Relaxed structures from a DFT study of interstitial H in amorphous In-Ga oxide (In:Ga = 1:5)

They can include metastable forms and reference structures, such as a clean host or a free molecule. Learned potentials proposed many of the starting structures, and made any amorphous part.

A periodic cell (Ga60HIn12O108, charge +1), relaxed in r2SCAN:
181
Lattice="13.0556 0 0 0 13.0556 0 0 0 13.0556" pbc="T T T"
In 7.868 7.73 0.034
Ga 11.325 6.997 0.219
O 11.391 9.355 0.222
O 9.204 11.787 0.22
O 11.656 5.06 0.279
O 9.53 6.446 0.385
Ga 0.395 4.64 0.622
In 1.978 7.696 0.707
O 0.218 2.763 0.809
Ga 4.712 9.13 0.943
O 5.802 3.292 1.013
O 2.103 5.496 0.986
O 4.038 0.597 1.128
Ga 4.088 2.387 1.112
Ga 5.563 5.111 1.223
O 4.057 10.84 1.24
O 9.187 3.696 1.333
O 7.119 6.038 1.342
O 8.573 9.245 1.283
O 6.56 12.447 1.4
O 12.536 11.197 1.703
O 10.199 0.678 1.755
Ga 8.759 5.431 1.777
Ga 1.411 11.057 1.792
O 3.614 8.053 1.963
Ga 12.181 9.311 1.992
O 11.533 7.503 2.057
O 1.062 9.186 2.075
Ga 4.828 12.312 2.054
In 8.497 12.245 2.228
O 0.077 0.621 2.353
O 3.141 3.181 2.451
O 6.102 8.474 2.536
Ga 11.588 12.62 2.59
Ga 0.151 2.485 2.655
O 0.463 4.438 2.719
Ga 2.698 5.025 2.716
O 4.568 5.587 2.682
In 9.435 2.318 2.895
Ga 7.766 9.16 2.947
O 10.235 11.388 3.118
Ga 4.784 7.363 3.206
O 2.015 11.854 3.301
O 11.469 2.73 3.509
O 9.398 5.83 3.452
O 8.207 0.811 3.639
O 1.521 6.791 3.645
Ga 10.557 7.303 3.585
O 7.584 10.879 3.551
O 7.69 3.696 3.818
O 9.326 8.663 3.902
O 12.082 9.319 3.923
O 4.778 11.94 3.873
Ga 0.911 0.163 4.056
O 1.318 2.006 4.148
Ga 0.247 5.624 4.138
Ga 3.017 2.751 4.418
In 1.103 8.687 4.369
Ga 10.442 10.1 4.424
O 12.177 12.766 4.497
O 2.802 4.612 4.584
O 4.733 2.096 4.674
Ga 6.205 11.076 4.732
Ga 6.188 3.191 4.831
O 11.752 6.517 4.77
Ga 8.708 4.831 4.87
Ga 3.21 11.538 4.864
O 4.197 7.25 4.957
O 2.821 9.698 5.042
Ga 11.787 3.341 5.185
O 5.997 9.382 5.242
Ga 8.016 0.584 5.413
O 9.991 3.69 5.602
O 0.11 4.447 5.609
O 5.537 4.747 5.614
O 1.95 12.725 5.636
Ga 3.822 5.619 5.812
Ga 4.364 8.907 5.809
O 10.465 10.988 6.036
O 6.91 12.294 5.977
H 4.727 1.493 6.053
O 7.325 2.205 6.081
Ga 11.24 12.665 6.059
O 9.7 0.691 6.203
O 8.104 5.713 6.306
O 0.383 8.251 6.395
O 10.252 8.414 6.418
Ga 11.807 7.405 6.461
O 4.273 11.471 6.504
O 2.581 2.76 6.569
O 11.813 2.247 6.683
Ga 9.963 2.383 6.936
Ga 1.337 4.074 6.96
O 4.762 1.183 7.051
Ga 6.41 5.478 7.138
O 2.318 5.591 7.09
Ga 1.287 12.276 7.259
Ga 5.657 12.616 7.324
O 12.602 12.812 7.32
O 4.683 6.277 7.535
Ga 10.299 9.989 7.625
In 9.079 7.05 7.738
O 4.457 8.989 7.657
O 11.165 6.33 7.798
Ga 3.225 1.768 7.948
Ga 7.216 2.291 7.938
O 1.896 10.741 7.983
Ga 12.853 1.583 8.085
O 6.194 3.81 8.135
Ga 3.752 10.623 8.25
O 7.022 6.851 8.299
O 7.196 0.516 8.425
O 9.002 2.671 8.447
In 0.795 8.977 8.355
O 1.719 0.687 8.477
O 0.641 3.25 8.501
O 11.828 9.479 8.563
O 10.03 11.781 8.569
Ga 3.149 6.225 8.651
Ga 5.612 7.943 8.68
O 9.119 9.011 8.698
O 5.047 11.868 8.874
O 2.349 7.82 9.042
O 11.57 1.167 9.287
Ga 8.535 12.634 9.347
O 9.288 5.705 9.43
O 4.091 2.199 9.542
Ga 5.036 3.83 9.592
Ga 11.209 5.856 9.616
O 0.139 5.838 9.713
O 3.504 4.817 9.823
O 6.399 9.224 9.792
Ga 11.275 12.387 9.896
Ga 8.185 9.562 10.136
Ga 0.225 3.941 10.241
O 4.589 7.318 10.154
O 3.693 10.179 10.187
In 10.161 2.415 10.257
O 11.412 4.065 10.258
Ga 5.751 10.903 10.278
O 7.645 11.359 10.272
O 0.054 12.072 10.342
Ga 1.271 0.358 10.383
Ga 11.561 9.058 10.378
Ga 7.992 5.188 10.564
O 0.396 8.867 10.567
O 9.636 0.349 10.689
Ga 3.1 8.439 10.724
O 6.444 4.042 10.757
O 0.561 1.94 11.021
O 11.281 7.288 10.968
O 10.992 10.714 11.041
O 2.907 0.025 11.137
Ga 0.451 7.025 11.108
Ga 4.008 1.472 11.305
O 7.27 6.623 11.383
O 8.863 3.851 11.619
O 2.289 6.922 11.589
O 5.77 1.261 11.729
Ga 5.511 6.988 11.685
O 8.89 9.018 11.702
O 0.946 4.477 11.846
O 5.487 11.581 11.947
In 2.961 4.892 11.957
In 3.386 11.24 12.206
O 10.815 2.268 12.366
In 7.051 2.826 12.42
O 3.517 2.863 12.423
In 12.602 11.148 12.393
O 3.222 9.084 12.542
O 11.796 0.011 12.61
Ga 12.62 1.664 12.569
O 4.738 5.694 12.721
Ga 6.586 12.919 12.68
Ga 9.904 0.435 12.808
O 5.887 8.443 12.77
O 8.087 1.065 12.856
Ga 10.285 3.963 12.882
O 0.096 7.162 12.955
Ga 9.676 10.071 12.993
O 1.493 11.387 13.046

A periodic cell (Ga60HIn12O108, charge +1), relaxed in HSE06:
181
Lattice="13.0556 0 0 0 13.0556 0 0 0 13.0556" pbc="T T T"
In 7.878 7.717 0.025
Ga 11.338 6.968 0.241
O 11.394 9.402 0.234
O 9.202 11.782 0.24
O 11.673 5.048 0.273
O 9.543 6.435 0.386
Ga 0.407 4.615 0.621
In 1.975 7.703 0.695
O 0.208 2.752 0.82
Ga 4.708 9.127 0.929
O 5.81 3.303 0.988
O 2.089 5.507 0.99
O 4.054 0.61 1.139
Ga 4.1 2.394 1.102
Ga 5.571 5.118 1.206
O 4.08 10.843 1.212
O 7.132 6.029 1.33
O 8.576 9.212 1.287
O 9.225 3.707 1.366
O 6.562 12.461 1.4
O 12.537 11.205 1.724
O 10.189 0.679 1.758
Ga 8.767 5.434 1.786
Ga 1.398 11.054 1.792
O 3.614 8.052 1.945
Ga 12.186 9.316 1.99
Ga 4.828 12.31 2.047
O 11.519 7.517 2.056
O 1.059 9.184 2.07
In 8.492 12.255 2.235
O 0.062 0.628 2.366
O 3.158 3.189 2.441
O 6.105 8.466 2.547
Ga 11.582 12.624 2.598
Ga 0.148 2.485 2.668
O 0.465 4.433 2.724
Ga 2.711 5.022 2.705
O 4.57 5.597 2.659
In 9.451 2.314 2.901
Ga 7.765 9.156 2.947
O 10.226 11.404 3.129
Ga 4.778 7.366 3.196
O 2.015 11.855 3.29
O 11.469 2.731 3.53
O 9.386 5.848 3.462
O 7.571 10.878 3.53
O 8.228 0.817 3.648
Ga 10.558 7.311 3.592
O 1.512 6.8 3.667
O 7.696 3.695 3.837
O 9.333 8.675 3.903
O 12.084 9.319 3.92
O 4.769 11.924 3.861
Ga 0.911 0.157 4.052
O 1.341 1.994 4.132
Ga 0.253 5.619 4.141
Ga 3.027 2.755 4.401
In 1.091 8.681 4.381
Ga 10.448 10.109 4.418
O 12.176 12.768 4.501
O 2.816 4.614 4.571
O 4.736 2.111 4.68
Ga 6.201 11.078 4.719
Ga 6.193 3.195 4.843
O 11.755 6.519 4.768
Ga 8.708 4.837 4.878
O 4.205 7.25 4.948
Ga 3.203 11.526 4.857
O 2.811 9.688 5.037
Ga 11.78 3.349 5.202
O 5.989 9.395 5.246
Ga 8.018 0.587 5.418
O 9.989 3.695 5.614
O 0.113 4.443 5.61
O 5.542 4.75 5.62
O 1.936 12.699 5.629
Ga 3.829 5.62 5.805
Ga 4.363 8.907 5.802
O 10.48 10.978 6.038
O 6.898 12.303 5.96
H 4.716 1.488 6.068
O 7.327 2.201 6.089
Ga 11.242 12.66 6.06
O 9.703 0.689 6.204
O 8.108 5.711 6.317
O 0.371 8.244 6.4
O 10.242 8.401 6.43
Ga 11.797 7.399 6.465
O 4.264 11.466 6.497
O 2.572 2.755 6.575
O 11.806 2.259 6.696
Ga 9.96 2.381 6.936
O 4.744 1.171 7.05
Ga 1.338 4.069 6.965
Ga 6.413 5.482 7.141
O 2.334 5.574 7.089
Ga 1.285 12.279 7.26
Ga 5.647 12.609 7.309
O 12.607 12.827 7.312
O 4.687 6.279 7.53
O 4.456 8.988 7.649
Ga 10.302 9.98 7.625
In 9.076 7.049 7.749
O 11.157 6.331 7.806
Ga 7.227 2.29 7.943
Ga 3.217 1.77 7.952
O 1.892 10.74 7.977
Ga 12.847 1.586 8.089
O 6.202 3.807 8.138
Ga 3.748 10.616 8.244
O 7.019 6.871 8.279
In 0.802 8.974 8.345
O 7.201 0.514 8.419
O 1.717 0.685 8.482
O 9.011 2.656 8.455
O 0.638 3.248 8.507
O 11.837 9.476 8.549
Ga 3.162 6.225 8.642
O 10.031 11.779 8.569
Ga 5.615 7.957 8.68
O 9.121 9.011 8.704
O 5.051 11.852 8.856
O 2.35 7.811 9.033
O 11.572 1.162 9.29
Ga 8.539 12.634 9.341
O 9.282 5.708 9.439
O 4.082 2.209 9.543
Ga 5.045 3.828 9.592
Ga 11.204 5.858 9.619
O 0.129 5.827 9.73
O 3.532 4.835 9.829
O 6.402 9.234 9.79
Ga 11.273 12.38 9.896
Ga 8.188 9.568 10.137
Ga 0.216 3.942 10.248
O 4.596 7.336 10.156
O 3.683 10.181 10.181
In 10.174 2.406 10.26
O 11.405 4.061 10.258
Ga 5.756 10.911 10.269
O 7.646 11.361 10.26
Ga 1.264 0.361 10.388
Ga 11.576 9.063 10.363
O 0.045 12.084 10.357
O 0.406 8.859 10.536
Ga 8.003 5.18 10.581
O 9.641 0.348 10.684
O 6.46 4.026 10.748
Ga 3.096 8.437 10.712
O 11.287 7.3 10.948
O 0.547 1.932 11.032
O 11.01 10.711 11.029
Ga 0.444 7.035 11.101
O 2.895 0.033 11.151
Ga 3.995 1.48 11.305
O 7.267 6.61 11.391
O 8.862 3.849 11.641
O 2.28 6.926 11.588
O 5.753 1.265 11.734
Ga 5.512 6.992 11.684
O 8.876 9.033 11.712
O 0.961 4.458 11.849
In 2.961 4.903 11.948
O 5.475 11.593 11.929
In 3.377 11.23 12.194
O 10.809 2.266 12.366
In 7.044 2.814 12.404
O 3.518 2.874 12.421
In 12.585 11.161 12.406
O 3.225 9.079 12.531
O 11.784 0.012 12.628
Ga 12.609 1.661 12.575
O 4.736 5.693 12.709
Ga 6.565 12.924 12.682
Ga 9.891 0.427 12.811
O 8.076 1.058 12.829
O 5.896 8.427 12.782
Ga 10.287 3.957 12.894
O 0.088 7.191 12.943
Ga 9.665 10.064 13.016
O 1.484 11.358 13.043

A periodic cell (Ga60HIn12O108, charge +1), relaxed in r2SCAN:
181
Lattice="13.0556 0 0 0 13.0556 0 0 0 13.0556" pbc="T T T"
In 7.849 7.753 0.044
Ga 11.318 7.022 0.216
O 11.393 9.299 0.224
O 11.635 5.065 0.265
O 9.293 11.77 0.252
O 9.523 6.47 0.381
Ga 0.375 4.643 0.599
In 1.972 7.653 0.712
O 0.174 2.765 0.788
Ga 4.639 9.153 0.899
O 4.574 0.611 1.016
O 5.846 3.339 0.972
O 2.121 5.443 0.975
Ga 4.186 2.39 1.091
Ga 5.581 5.148 1.185
O 9.168 3.714 1.32
O 8.579 9.251 1.294
O 3.903 10.841 1.266
O 7.12 6.085 1.363
O 6.589 12.064 1.383
O 12.565 11.18 1.687
O 10.195 0.67 1.763
Ga 8.762 5.45 1.766
Ga 1.501 11.011 1.769
O 3.619 8.028 1.939
Ga 12.199 9.304 1.995
O 11.565 7.486 2.065
O 1.081 9.17 2.066
Ga 4.877 12.176 2.086
In 8.507 12.191 2.223
O 0.06 0.619 2.331
O 3.212 3.079 2.47
Ga 0.09 2.479 2.635
O 6.096 8.496 2.567
Ga 11.586 12.598 2.568
O 0.474 4.418 2.704
Ga 2.735 4.938 2.675
O 4.576 5.566 2.659
In 9.393 2.3 2.855
Ga 7.772 9.154 2.96
O 10.252 11.365 3.117
Ga 4.788 7.352 3.186
O 2.049 11.881 3.271
O 9.405 5.834 3.441
O 11.426 2.739 3.503
O 8.14 0.793 3.6
Ga 10.576 7.297 3.581
O 7.648 10.852 3.648
O 1.506 6.796 3.651
O 7.698 3.707 3.803
O 9.34 8.644 3.903
O 12.089 9.316 3.926
O 4.798 11.91 3.904
Ga 0.898 0.146 4.027
O 1.273 1.995 4.128
Ga 0.251 5.608 4.123
In 1.087 8.673 4.389
Ga 10.438 10.086 4.439
Ga 2.935 2.735 4.476
O 2.804 4.595 4.544
O 12.175 12.749 4.479
O 4.733 2.086 4.68
Ga 6.243 3.214 4.847
O 11.751 6.496 4.776
Ga 6.229 11.037 4.782
Ga 8.713 4.858 4.86
O 4.182 7.237 4.933
Ga 3.203 11.529 4.877
O 2.815 9.689 5.03
Ga 11.751 3.341 5.183
O 5.992 9.354 5.301
Ga 7.994 0.546 5.382
H 4.761 1.63 5.611
O 9.968 3.717 5.615
O 0.109 4.413 5.584
O 5.521 4.729 5.595
O 1.935 12.727 5.615
Ga 3.803 5.612 5.79
Ga 4.343 8.883 5.811
O 10.468 10.989 6.049
O 6.893 12.285 6.005
Ga 11.232 12.672 6.037
O 7.334 2.192 6.057
O 9.681 0.685 6.155
O 8.07 5.743 6.283
O 0.366 8.243 6.408
O 10.252 8.422 6.423
O 2.568 2.731 6.519
Ga 11.794 7.392 6.462
O 4.238 11.475 6.522
O 11.758 2.242 6.677
Ga 9.899 2.377 6.915
Ga 1.316 4.042 6.953
O 4.834 1.214 7.066
Ga 6.388 5.489 7.13
O 2.302 5.555 7.061
Ga 1.278 12.29 7.247
Ga 5.613 12.638 7.339
O 12.59 12.826 7.304
O 4.656 6.261 7.495
Ga 10.287 9.998 7.642
In 9.055 7.063 7.729
O 4.419 8.974 7.662
O 11.137 6.321 7.795
Ga 3.284 1.717 7.883
Ga 7.132 2.248 7.917
O 1.864 10.736 7.948
Ga 12.805 1.578 8.071
O 6.184 3.819 8.114
O 6.99 6.863 8.302
Ga 3.722 10.614 8.257
O 7.185 0.491 8.442
O 8.942 2.651 8.429
In 0.771 8.982 8.359
O 1.726 0.693 8.45
O 0.603 3.236 8.478
Ga 3.13 6.215 8.618
O 11.801 9.469 8.596
O 10.02 11.785 8.61
Ga 5.603 7.981 8.695
O 9.055 9.029 8.663
O 5.03 11.834 8.888
O 2.306 7.784 9.018
O 11.531 1.163 9.29
O 9.264 5.734 9.433
Ga 8.519 12.644 9.375
O 4.042 2.246 9.519
Ga 5.022 3.849 9.565
Ga 11.188 5.856 9.613
O 0.116 5.819 9.702
O 3.494 4.837 9.813
O 6.364 9.249 9.835
Ga 11.266 12.394 9.928
O 4.566 7.335 10.14
Ga 8.169 9.553 10.141
In 10.118 2.429 10.231
Ga 0.201 3.924 10.232
O 3.569 10.16 10.163
O 11.384 4.064 10.255
Ga 5.793 10.969 10.309
O 7.658 11.352 10.305
O 0.049 12.093 10.341
Ga 1.254 0.394 10.35
Ga 11.581 9.059 10.418
Ga 7.957 5.215 10.553
O 0.411 8.842 10.576
O 9.578 0.385 10.729
O 6.419 4.069 10.742
Ga 3.042 8.417 10.699
O 0.515 1.966 10.994
O 11.289 7.282 10.982
O 2.876 0.07 11.132
Ga 0.441 6.988 11.107
O 11.005 10.714 11.075
Ga 4.016 1.492 11.245
O 7.247 6.648 11.392
O 5.796 1.274 11.609
O 8.839 3.868 11.598
O 2.279 6.901 11.587
Ga 5.488 7.032 11.675
O 8.896 9.008 11.697
O 0.942 4.475 11.831
In 2.963 4.873 11.943
O 5.37 11.622 11.95
In 3.306 11.213 12.097
O 10.756 2.273 12.36
O 3.525 2.837 12.436
In 7.068 2.812 12.373
In 12.583 11.187 12.436
Ga 12.568 1.68 12.541
O 3.192 9.07 12.534
O 11.756 0.032 12.582
O 4.724 5.724 12.705
Ga 9.833 0.444 12.81
O 5.868 8.477 12.777
Ga 10.262 3.978 12.866
Ga 6.321 13.015 12.863
O 7.978 1.046 13.035
O 0.104 7.105 12.964
Ga 9.69 10.055 12.989
O 1.484 11.421 13.032

A periodic cell (Ga60HIn12O108, charge +1), relaxed in HSE06:
181
Lattice="13.0556 0 0 0 13.0556 0 0 0 13.0556" pbc="T T T"
In 7.836 7.75 0.067
Ga 11.325 7.039 0.247
O 11.375 9.272 0.249
O 11.638 5.074 0.256
O 9.306 11.758 0.273
O 9.535 6.5 0.414
Ga 0.371 4.636 0.598
In 1.967 7.645 0.717
O 0.154 2.766 0.796
Ga 4.58 9.16 0.83
O 5.844 3.329 0.942
O 4.576 0.607 1.012
O 2.109 5.445 0.982
Ga 4.189 2.382 1.075
Ga 5.582 5.136 1.16
O 3.903 10.848 1.237
O 7.134 6.037 1.311
O 8.571 9.236 1.317
O 9.214 3.722 1.356
O 6.591 12.086 1.381
O 12.56 11.177 1.67
O 10.184 0.669 1.758
Ga 8.773 5.453 1.772
Ga 1.496 11.008 1.753
O 3.644 8.024 1.916
O 1.09 9.171 2.039
Ga 12.22 9.297 1.998
O 11.588 7.481 2.098
Ga 4.876 12.168 2.073
In 8.503 12.185 2.229
O 0.047 0.621 2.332
O 3.225 3.067 2.46
Ga 0.085 2.479 2.642
O 4.577 5.559 2.63
O 6.179 8.392 2.623
Ga 11.582 12.599 2.559
O 0.469 4.417 2.707
Ga 2.755 4.911 2.656
In 9.409 2.291 2.861
Ga 7.795 9.135 2.997
O 10.252 11.376 3.121
Ga 4.804 7.338 3.173
O 2.04 11.872 3.257
O 11.426 2.734 3.517
O 9.38 5.853 3.456
O 8.167 0.791 3.607
Ga 10.577 7.287 3.594
O 7.638 10.847 3.639
O 1.49 6.819 3.677
O 7.7 3.7 3.823
O 9.385 8.662 3.918
O 12.13 9.352 3.926
O 4.787 11.893 3.887
Ga 0.894 0.136 4.015
O 1.287 1.98 4.108
Ga 0.256 5.611 4.121
In 1.078 8.673 4.42
Ga 10.477 10.105 4.434
Ga 2.932 2.735 4.475
O 2.815 4.594 4.526
O 12.171 12.749 4.473
O 4.73 2.098 4.696
O 11.752 6.496 4.787
Ga 6.225 11.044 4.774
Ga 6.245 3.215 4.862
Ga 8.705 4.86 4.87
O 4.187 7.234 4.919
Ga 3.196 11.518 4.869
O 2.808 9.681 5.033
Ga 11.743 3.352 5.191
O 5.982 9.376 5.316
Ga 7.998 0.55 5.386
H 4.751 1.641 5.617
O 9.963 3.719 5.62
O 0.112 4.409 5.577
O 5.526 4.73 5.599
O 1.921 12.704 5.6
Ga 3.81 5.613 5.779
Ga 4.343 8.875 5.804
O 6.878 12.3 5.991
Ga 11.236 12.67 6.033
O 7.332 2.187 6.066
O 10.494 10.979 6.056
O 9.684 0.682 6.159
O 8.074 5.738 6.3
O 0.351 8.236 6.425
O 2.556 2.726 6.514
Ga 11.783 7.382 6.477
O 10.243 8.409 6.455
O 4.223 11.48 6.519
O 11.752 2.256 6.68
Ga 9.9 2.376 6.914
Ga 1.312 4.039 6.95
O 4.817 1.209 7.07
O 2.317 5.536 7.056
Ga 6.388 5.498 7.133
Ga 1.277 12.296 7.241
Ga 5.597 12.637 7.326
O 12.596 12.846 7.289
O 4.658 6.259 7.484
In 9.05 7.065 7.749
O 4.413 8.974 7.656
Ga 10.294 9.988 7.651
O 11.126 6.314 7.805
Ga 3.277 1.724 7.882
Ga 7.148 2.251 7.924
O 1.856 10.738 7.937
Ga 12.797 1.585 8.067
O 6.194 3.819 8.116
Ga 3.715 10.61 8.25
O 6.981 6.892 8.281
O 7.192 0.494 8.444
O 1.724 0.696 8.447
O 8.955 2.641 8.435
In 0.78 8.984 8.353
O 0.6 3.236 8.477
Ga 3.141 6.212 8.604
O 11.817 9.476 8.594
O 10.025 11.78 8.618
Ga 5.605 8.006 8.699
O 9.067 9.03 8.688
O 5.034 11.818 8.873
O 2.303 7.769 9.006
O 11.531 1.163 9.285
O 9.256 5.743 9.449
Ga 8.528 12.647 9.369
O 4.031 2.266 9.516
Ga 5.035 3.853 9.564
Ga 11.183 5.861 9.621
O 0.107 5.81 9.72
O 3.525 4.859 9.819
O 6.368 9.272 9.834
Ga 11.265 12.395 9.931
O 4.57 7.361 10.144
In 10.133 2.423 10.233
Ga 0.19 3.926 10.236
O 11.377 4.063 10.249
Ga 8.174 9.558 10.156
O 3.53 10.162 10.151
Ga 1.243 0.407 10.344
Ga 5.813 10.993 10.3
O 7.669 11.36 10.303
O 0.04 12.112 10.348
Ga 11.603 9.065 10.409
Ga 7.968 5.219 10.585
O 0.428 8.831 10.555
O 9.592 0.383 10.723
O 6.437 4.061 10.736
Ga 3.023 8.414 10.683
O 0.499 1.967 10.996
O 11.297 7.297 10.962
O 2.861 0.087 11.127
Ga 0.433 6.992 11.109
O 11.032 10.705 11.085
Ga 4.002 1.506 11.237
O 7.245 6.652 11.404
O 5.775 1.279 11.608
O 8.837 3.873 11.627
O 2.272 6.903 11.59
Ga 5.486 7.028 11.672
O 8.865 9.022 11.725
O 0.949 4.46 11.834
In 2.956 4.88 11.933
O 5.352 11.628 11.934
In 3.285 11.222 12.059
O 10.751 2.275 12.354
O 3.516 2.843 12.432
In 7.062 2.8 12.354
In 12.573 11.209 12.446
Ga 12.557 1.685 12.543
O 3.165 9.078 12.516
O 11.748 0.042 12.592
O 4.719 5.712 12.686
Ga 9.822 0.432 12.811
O 5.856 8.459 12.792
Ga 10.27 3.973 12.88
Ga 6.301 13.02 12.859
O 7.969 1.038 12.995
O 0.103 7.115 12.962
Ga 9.679 10.034 13.026
O 1.478 11.414 13.017

A periodic cell (Ga60HIn12O108, charge +1), relaxed in r2SCAN:
181
Lattice="13.0556 0 0 0 13.0556 0 0 0 13.0556" pbc="T T T"
In 7.814 7.744 0.131
Ga 11.324 7.056 0.25
O 11.376 9.287 0.242
O 9.215 11.779 0.208
O 11.621 5.088 0.254
O 9.538 6.555 0.484
Ga 0.357 4.664 0.621
O 0.171 2.776 0.79
In 1.986 7.65 0.765
Ga 4.537 9.184 0.762
O 5.742 3.24 1.011
O 2.109 5.482 1
O 7.158 5.794 1.045
O 3.987 0.587 1.096
Ga 4.031 2.372 1.107
Ga 5.525 5.066 1.189
O 3.953 10.876 1.206
O 9.234 3.684 1.346
O 8.556 9.297 1.326
O 6.526 12.429 1.375
O 10.189 0.664 1.731
Ga 1.469 11.058 1.746
O 12.556 11.184 1.656
Ga 8.76 5.415 1.762
O 3.746 8.077 1.979
O 1.118 9.191 2.038
Ga 12.234 9.308 1.991
Ga 4.79 12.316 2.021
O 11.627 7.489 2.107
In 8.476 12.198 2.201
O 0.064 0.619 2.325
O 3.129 3.153 2.493
Ga 11.583 12.608 2.546
Ga 0.102 2.483 2.633
O 0.414 4.437 2.697
Ga 2.729 5.017 2.716
O 4.582 5.56 2.671
O 6.54 7.92 2.684
In 9.432 2.286 2.881
Ga 7.845 9.103 3.039
O 10.241 11.383 3.093
Ga 4.92 7.329 3.215
O 2.006 11.857 3.281
O 9.374 5.849 3.44
O 11.445 2.71 3.514
O 7.558 10.846 3.533
O 8.181 0.787 3.61
O 1.51 6.796 3.602
Ga 10.575 7.277 3.575
O 7.686 3.717 3.795
O 4.754 11.975 3.845
O 9.443 8.686 3.936
O 12.182 9.392 3.918
Ga 0.885 0.15 4.031
O 1.249 2.005 4.146
Ga 0.24 5.625 4.114
In 1.112 8.675 4.385
Ga 10.535 10.133 4.415
Ga 2.913 2.765 4.463
O 12.159 12.751 4.472
O 2.788 4.626 4.579
O 4.716 2.113 4.667
Ga 6.173 11.093 4.701
Ga 6.235 3.225 4.842
O 11.753 6.511 4.781
Ga 3.195 11.543 4.849
Ga 8.705 4.855 4.861
O 4.175 7.233 4.929
O 5.898 9.377 5.082
O 2.795 9.707 5.052
Ga 11.77 3.344 5.181
Ga 8.007 0.553 5.389
H 4.745 1.652 5.59
O 9.971 3.7 5.586
O 0.113 4.435 5.585
O 5.522 4.731 5.62
O 1.941 12.741 5.609
Ga 3.813 5.625 5.812
Ga 4.33 8.887 5.785
O 7.331 2.197 6.05
O 10.499 10.981 6.043
O 6.891 12.279 5.959
Ga 11.24 12.676 6.048
O 9.687 0.685 6.174
O 8.09 5.717 6.305
O 0.38 8.221 6.403
O 2.575 2.747 6.527
Ga 11.801 7.382 6.48
O 10.249 8.398 6.468
O 4.257 11.48 6.482
O 11.77 2.255 6.677
Ga 9.913 2.387 6.915
Ga 1.326 4.063 6.953
O 4.846 1.229 7.064
Ga 6.406 5.478 7.148
O 2.311 5.577 7.08
Ga 1.296 12.299 7.243
Ga 5.621 12.646 7.305
O 12.608 12.836 7.297
O 4.674 6.275 7.525
O 4.48 8.997 7.628
Ga 10.299 9.983 7.639
O 11.156 6.287 7.798
In 9.074 7.046 7.763
Ga 3.304 1.739 7.891
Ga 7.136 2.246 7.911
O 1.89 10.75 7.957
Ga 12.83 1.596 8.061
O 6.198 3.818 8.143
Ga 3.746 10.619 8.229
O 7.01 6.861 8.298
In 0.794 8.986 8.345
O 7.206 0.48 8.413
O 1.737 0.709 8.44
O 8.948 2.652 8.426
O 0.617 3.254 8.481
Ga 3.136 6.221 8.636
O 11.838 9.488 8.568
O 10.035 11.773 8.57
Ga 5.605 7.954 8.69
O 9.132 9.008 8.741
O 5.045 11.842 8.855
O 2.35 7.822 9.006
O 11.558 1.176 9.276
Ga 8.535 12.618 9.344
O 4.068 2.244 9.537
O 9.279 5.715 9.455
Ga 5.035 3.853 9.593
Ga 11.204 5.852 9.621
O 0.138 5.831 9.713
O 3.497 4.838 9.818
O 6.393 9.235 9.794
Ga 11.274 12.397 9.893
In 10.127 2.423 10.224
Ga 0.211 3.934 10.239
O 4.578 7.34 10.161
Ga 8.181 9.539 10.179
O 3.644 10.174 10.173
Ga 1.256 0.396 10.328
O 11.396 4.06 10.253
Ga 5.773 10.922 10.262
O 7.655 11.354 10.3
O 0.053 12.094 10.317
Ga 11.578 9.059 10.377
Ga 7.979 5.232 10.605
O 0.416 8.858 10.567
O 9.632 0.347 10.681
Ga 3.055 8.432 10.699
O 6.416 4.097 10.787
O 0.547 1.967 10.997
O 11.3 7.293 10.963
O 2.891 0.07 11.083
Ga 0.434 7.011 11.124
O 11.008 10.705 11.053
Ga 3.991 1.513 11.282
O 7.277 6.711 11.365
O 8.845 3.871 11.633
O 2.279 6.924 11.589
O 5.75 1.282 11.713
Ga 5.512 6.985 11.684
O 8.858 9.007 11.755
O 0.92 4.492 11.851
In 2.936 4.895 11.936
O 5.449 11.588 11.928
In 3.335 11.296 12.107
O 10.794 2.259 12.331
In 7.035 2.847 12.431
O 3.464 2.869 12.425
In 12.598 11.161 12.387
Ga 12.603 1.67 12.541
O 3.127 9.106 12.524
O 11.787 0.017 12.589
O 4.695 5.71 12.711
Ga 6.554 12.935 12.662
Ga 9.886 0.432 12.785
O 8.064 1.065 12.842
O 5.847 8.454 12.8
Ga 10.29 3.946 12.871
O 0.107 7.132 12.979
Ga 9.67 10.047 13.03
O 1.484 11.441 13.007
